Relaxed structures: amorphous Fe57Co25B18

A learned potential made each cell by melting and quenching, and DFT then relaxed it at 0 K.

A cell of the glass, with its volume free (B18Co24Fe56), relaxed in r2SCAN:
98
Lattice="10.0764 0 0 0 10.0764 0 0 0 10.0764" pbc="T T T"
Fe 3.053 7.994 0.016
Fe 9.547 2.356 0.151
Fe 7.211 0.986 0.347
Fe 7.902 8.585 0.425
Fe 3.469 3.458 0.451
Co 1.353 9.621 0.552
Fe 7.288 5.727 0.71
Co 5.442 9.495 0.668
Fe 1.035 3.975 0.951
B 9.909 8.559 1.066
Fe 6.309 3.182 1.334
Fe 9.57 6.505 1.305
Fe 5.12 5.471 1.465
Fe 9.422 0.434 1.645
Fe 1.873 1.601 1.612
Fe 4.599 1.527 1.672
B 8.195 2.188 1.719
Fe 2.658 5.539 1.678
Fe 8.674 4.223 1.807
Co 3.2 9.607 1.97
Fe 4.147 7.49 2.114
Fe 1.568 7.657 2.123
Co 6.662 7.623 2.187
B 4.521 3.701 2.327
Fe 7.154 0.572 2.667
Fe 10.04 2.568 2.863
Fe 9.06 8.502 2.966
Fe 2.58 3.342 3.066
Co 0.718 5.165 3.05
Co 6.505 4.83 3.215
Fe 5.236 9.49 3.205
Co 1.08 9.823 3.168
Fe 8.319 6.311 3.486
Co 7.683 2.715 3.591
B 2.805 6.531 3.631
Fe 5.276 2.361 3.782
Co 3.409 0.945 3.87
Co 4.225 5 3.911
Fe 5.412 7.041 4.213
Co 9.09 0.486 4.339
Co 0.909 7.249 4.346
Fe 2.972 8.678 4.295
Co 7.148 8.665 4.421
Co 1.359 1.694 4.503
B 0.828 3.66 4.572
B 7.97 4.498 4.686
Fe 2.189 5.039 5.147
Co 6.816 0.958 5.156
Fe 9.737 5.425 5.236
Co 3.488 3.036 5.306
Fe 9.167 2.79 5.373
Fe 6.304 3.621 5.478
Co 3.541 6.849 5.613
Fe 4.968 9.495 5.615
Fe 7.216 6.216 5.716
Co 9.005 7.946 5.65
Fe 0.871 9.33 5.668
B 0.243 1.235 6.028
Fe 2.824 0.485 6.251
B 7.062 9.166 6.362
Fe 4.87 5.138 6.566
Fe 4.85 1.761 6.672
B 3.251 8.513 6.656
Fe 8.705 0.238 6.808
Fe 1.756 2.511 6.843
Fe 1.451 7.196 6.805
Fe 8.184 4.295 6.957
Fe 5.71 7.706 6.955
B 2.682 5.485 7.086
Fe 7.167 2.119 7.156
Fe 0.772 4.627 7.176
B 0.665 0.498 7.511
Fe 9.333 6.403 7.47
B 10.017 8.686 7.516
B 5.855 3.601 7.679
Fe 9.637 2.42 7.814
Fe 3.434 3.741 8.049
Co 7.98 8.174 8.005
B 3.397 1.45 8.125
Fe 3.848 6.765 8.142
Fe 6.924 5.845 8.227
Fe 1.954 9.153 8.235
Fe 4.353 9.498 8.19
Fe 6.625 9.989 8.312
B 8.158 1.4 8.715
B 1.066 3.601 8.928
Fe 1.579 1.634 9.142
Co 5.176 2.068 9.14
Fe 9.521 10.017 9.192
Fe 7.418 3.411 9.278
Co 5.291 4.693 9.333
Fe 9.401 4.817 9.322
Co 1.865 5.594 9.273
Co 0.227 7.637 9.338
B 8.447 6.735 9.414
Fe 5.699 7.442 9.638
Co 3.434 0.567 9.973
B 3.797 5.932 10.05

A cell of the glass, with its volume free (B18Co26Fe58), relaxed in r2SCAN:
102
Lattice="10.235 0 0 0 10.235 0 0 0 10.235" pbc="T T T"
Co 2.681 1.739 0.046
B 1.859 8.767 0.231
Fe 5.828 7.112 0.336
Fe 5.781 0.782 0.424
Fe 10.014 8.317 0.452
B 5.222 8.985 0.593
Fe 0.102 2.318 0.72
Fe 8.207 4.118 0.826
B 10.221 6.154 0.808
Fe 7.486 8.753 0.804
Co 3.463 9.932 0.911
B 9.327 0.093 1.223
B 3.639 3.629 1.191
Co 7.888 1.72 1.294
B 7.022 5.844 1.456
Co 2.154 5.083 1.617
Fe 1.321 0.222 1.663
Fe 5.978 3.308 1.674
Fe 3.748 7.597 1.672
Co 4.128 1.805 2.061
Fe 4.976 5.485 2.05
Fe 1.196 7.224 2.113
Fe 10.169 4.495 2.322
Fe 8.847 6.731 2.334
B 6.123 1.31 2.444
Co 5.202 9.657 2.525
Fe 1.777 2.622 2.616
B 8.559 3.136 2.577
Co 6.553 7.487 2.823
Fe 7.668 10.04 2.778
Fe 9.657 1.422 2.868
Co 10.026 9.23 3.006
Fe 7.462 4.777 3.166
Fe 2.347 8.939 3.234
B 3 0.759 3.26
Co 3.595 4.08 3.272
Fe 2.933 6.388 3.895
B 8.477 8.305 3.864
Fe 7.319 2.126 3.968
B 9.27 5.357 4.053
Fe 0.183 7.192 4.227
Fe 1.149 0.835 4.313
Fe 5.108 0.991 4.338
Co 5.514 3.637 4.311
Fe 1.301 4.671 4.404
Fe 5.345 6.008 4.356
Fe 4.651 8.304 4.448
Fe 9.604 3.203 4.465
Fe 6.873 9.132 4.801
Fe 7.718 6.646 4.872
Co 8.998 0.259 4.977
Fe 2.919 2.49 5.051
B 2.626 8.059 5.06
Co 3.188 10.08 5.122
Fe 7.674 4.265 5.537
B 6.855 0.909 5.591
Co 3.573 4.75 5.708
Co 1.041 9.105 5.675
Co 9.8 5.581 5.955
Co 0.735 2.28 6.167
Co 1.575 6.76 6.222
Fe 9.2 8.114 6.206
Fe 5.475 2.521 6.382
B 3.858 1.139 6.453
Fe 8.276 2.081 6.481
Co 5.849 5.283 6.469
Fe 5.33 10.002 6.484
Fe 6.496 7.803 6.744
Fe 3.769 8.159 6.918
Fe 1.635 4.394 7.01
Fe 7.663 9.99 7.107
Fe 9.977 0.284 7.296
Co 2.096 0.387 7.286
Fe 9.486 3.889 7.41
Fe 7.903 6.018 7.546
Fe 3.081 2.565 7.657
Fe 6.916 3.669 7.941
Co 4.323 4.449 7.989
Co 2.777 6.232 8.068
Fe 1.243 8.46 8.194
Co 6.472 1.394 8.317
Fe 0.014 6.321 8.313
Co 5.197 6.646 8.26
Fe 4.214 0.569 8.563
Co 0.862 2.359 8.565
Fe 8.761 8.437 8.575
Fe 5.95 9.138 8.826
B 7.004 7.388 8.891
B 8.443 4.669 9.02
Co 8.746 2.528 9.169
B 2.462 9.988 9.274
Fe 3.684 8.168 9.445
Fe 0.456 0.196 9.597
Fe 8.223 0.321 9.6
Fe 2.366 3.989 9.594
Fe 4.753 2.901 9.714
Fe 0.108 4.51 9.848
Co 6.324 4.89 9.818
B 6.845 2.658 9.986
Fe 4.02 5.573 10.141
Fe 8.332 6.408 10.105
Fe 1.79 6.677 10.075

A cell of the glass, with its volume free (B18Co24Fe56), relaxed in r2SCAN:
98
Lattice="10.0974 0 0 0 10.0974 0 0 0 10.0974" pbc="T T T"
Fe 0.187 9.729 0.331
Fe 8.177 1.417 0.41
Co 3.185 2.694 0.394
Fe 6.099 5.341 0.374
B 5.991 1.844 0.458
Fe 8.326 7.729 0.509
Fe 3.706 5.313 0.592
Fe 6.152 9.547 0.742
Fe 2.328 7.728 0.844
Co 0.515 2.011 0.867
B 5.031 3.366 1.034
B 6.333 7.373 0.976
Co 2.338 0.42 1.065
Co 9.066 3.808 1.145
Fe 1.615 4.152 1.29
B 3.989 9.437 1.321
B 8.46 9.664 1.545
Fe 0.226 6.028 1.708
Co 6.806 3.199 1.929
Fe 7.881 5.829 1.916
Co 4.547 7.693 2.048
Fe 4.555 1.439 2.054
Co 10.008 8.258 2.244
B 6.07 6.514 2.448
Co 2.587 6.105 2.529
Fe 6.916 0.754 2.554
Fe 2.34 2.261 2.726
B 0.418 3.061 2.697
Fe 7.202 8.302 2.732
Fe 0.547 0.567 2.828
Co 8.816 1.949 2.832
Fe 4.125 3.869 2.827
Fe 2.272 8.955 2.836
B 4.543 5.995 3.047
Fe 4.758 9.595 3.438
Fe 8.908 4.155 3.544
Fe 6.269 4.896 3.605
Co 8.822 9.572 3.824
Fe 1.621 4.427 3.968
Fe 8.695 6.64 3.974
Co 1.092 6.975 4.075
Fe 6.01 2.215 4.238
Co 2.86 0.626 4.309
Fe 3.42 7.544 4.394
Fe 5.829 7.3 4.553
Co 0.756 2.302 4.684
Co 6.621 9.866 4.741
Co 3.869 5.366 4.796
B 7.767 8.222 4.988
B 5.212 3.888 5.115
Fe 8.399 1.975 5.226
Fe 3.412 2.797 5.189
Co 0.577 10.043 5.185
Fe 7.481 4.273 5.435
Fe 9.906 5.09 5.609
B 4.656 8.793 5.578
B 5.719 5.422 5.807
Fe 9.908 7.729 5.827
Fe 4.761 0.762 5.942
Fe 2.063 6.081 6.246
Fe 7.462 6.584 6.224
Fe 2.329 8.54 6.279
Fe 8.541 9.753 6.294
B 6.801 0.977 6.365
Fe 2.249 0.879 6.585
Co 1.637 3.543 6.674
Fe 6.023 2.893 6.796
Fe 4.656 6.946 6.832
Fe 6.459 8.82 6.877
Co 0.153 1.803 6.965
Co 4.109 4.548 7.031
Fe 8.684 3.969 7.361
B 1.002 7.578 7.624
Fe 4.218 9.29 7.672
Fe 0.247 9.581 7.731
Co 8.199 1.6 7.812
Fe 3.764 2.164 7.792
Fe 6.505 5.15 7.86
Fe 8.854 7.361 7.941
Co 0.507 5.555 8.04
Fe 6.089 1.097 8.484
Fe 2.744 6.74 8.551
Fe 2.511 4.27 8.775
B 4.67 5.777 8.757
B 5.91 9.213 8.848
Co 1.722 1.445 8.894
Co 6.614 7.277 8.875
Fe 2.232 9.171 8.907
B 9.768 1.138 9.057
Fe 0.035 3.319 9.072
Fe 5.021 3.612 9.13
Fe 8.126 9.555 9.067
Co 7.34 3.271 9.344
Fe 8.602 5.416 9.538
Fe 0.406 7.468 9.623
Fe 4.19 0.559 9.721
Fe 4.501 7.853 9.74
B 1.566 5.784 10.07

A cell of the glass, with its volume free (B18Co26Fe58), relaxed in r2SCAN:
102
Lattice="10.2399 0 0 0 10.2399 0 0 0 10.2399" pbc="T T T"
Fe 9.074 2.165 0.301
Co 1.914 8.125 0.503
Co 2.595 2.097 0.562
Fe 6.653 1.84 0.728
B 4.524 3.058 0.72
Fe 2.224 4.506 0.759
Fe 5.191 5.147 0.788
Fe 8.561 6.306 0.778
Fe 0.473 0.485 0.921
Co 6.046 9.8 0.943
Co 10.052 4.415 0.979
B 0.799 2.733 1.247
Fe 9.818 8.366 1.182
Fe 7.612 4.034 1.266
B 2.485 0.189 1.549
Co 3.896 9.12 1.593
Fe 3.277 6.746 1.706
Fe 5.548 7.433 1.846
Fe 4.337 1.31 2.022
Fe 0.809 6.365 1.967
Co 8.089 0.507 2.093
Fe 7.673 8.432 2.167
Co 3.503 3.557 2.541
B 6.244 1.204 2.704
Fe 9.372 2.478 2.717
Fe 6.999 5.823 2.71
Fe 1.513 1.484 2.752
B 2.461 5.259 2.833
Fe 5.854 3.315 2.864
Fe 1.545 8.824 2.906
Fe 9.246 5.024 3.11
Co 1.049 3.923 3.187
Fe 5.814 9.53 3.348
B 7.726 3.699 3.529
Fe 9.374 7.354 3.512
Fe 9.689 10.035 3.469
Fe 4.512 5.571 3.62
Fe 3.893 7.96 3.754
Fe 3.34 10.213 3.797
B 7.346 7.399 3.968
Fe 1.792 6.741 4.207
Fe 7.602 1.576 4.25
Fe 5.033 1.524 4.499
B 0.53 2.323 4.469
Co 2.73 2.318 4.455
B 4.444 3.605 4.525
Fe 1.264 0.386 4.909
Fe 7.346 5.307 4.945
Fe 7.794 9.251 4.884
Fe 2.534 4.626 5.023
Co 5.754 7.258 5.071
Fe 9.159 3.502 5.164
Fe 10.113 5.811 5.424
B 3.609 6.641 5.364
Fe 0.004 8.607 5.42
Co 6.229 3.181 5.594
Fe 5.034 9.471 5.684
Fe 2.571 8.548 5.804
Fe 9.402 0.949 5.986
Co 8.257 7.225 5.983
Fe 4.947 5.181 6.102
Fe 3.218 0.821 6.188
Co 6.857 0.55 6.4
B 7.876 2.335 6.38
Co 1.019 2.468 6.487
Co 3.74 3.158 6.49
B 6.605 6.297 6.764
Fe 2.303 6.011 7.027
Fe 7.526 4.333 7.23
Co 4.312 7.319 7.198
Fe 1.207 9.991 7.244
B 9.298 2.884 7.31
B 2.103 3.809 7.515
Co 0.178 4.682 7.454
Fe 0.146 7.411 7.473
Fe 6.414 8.254 7.483
Fe 5.187 1.704 7.561
B 5.436 3.838 7.578
Fe 8.672 9.366 7.575
Fe 3.965 9.68 7.903
Co 2.555 1.713 8.28
Fe 8.21 6.398 8.294
Fe 7.763 1.751 8.442
Co 2.31 8.036 8.358
Co 10.096 1.19 8.51
Co 5.649 5.785 8.517
B 1.904 4.898 8.84
Co 6.323 10.111 8.827
Fe 3.756 3.735 8.979
Fe 8.833 4.188 9.214
Co 0.912 3.167 9.329
Fe 0.343 9.145 9.262
Co 6.167 3.468 9.396
B 9.066 7.859 9.412
Fe 3.317 6.224 9.518
Fe 0.511 6.324 9.59
Fe 4.658 8.219 9.717
Co 2.482 10.126 9.693
Fe 4.557 1.156 9.81
B 7.096 5.284 9.816
Co 7.026 7.837 9.89
Fe 8.35 9.969 10.068
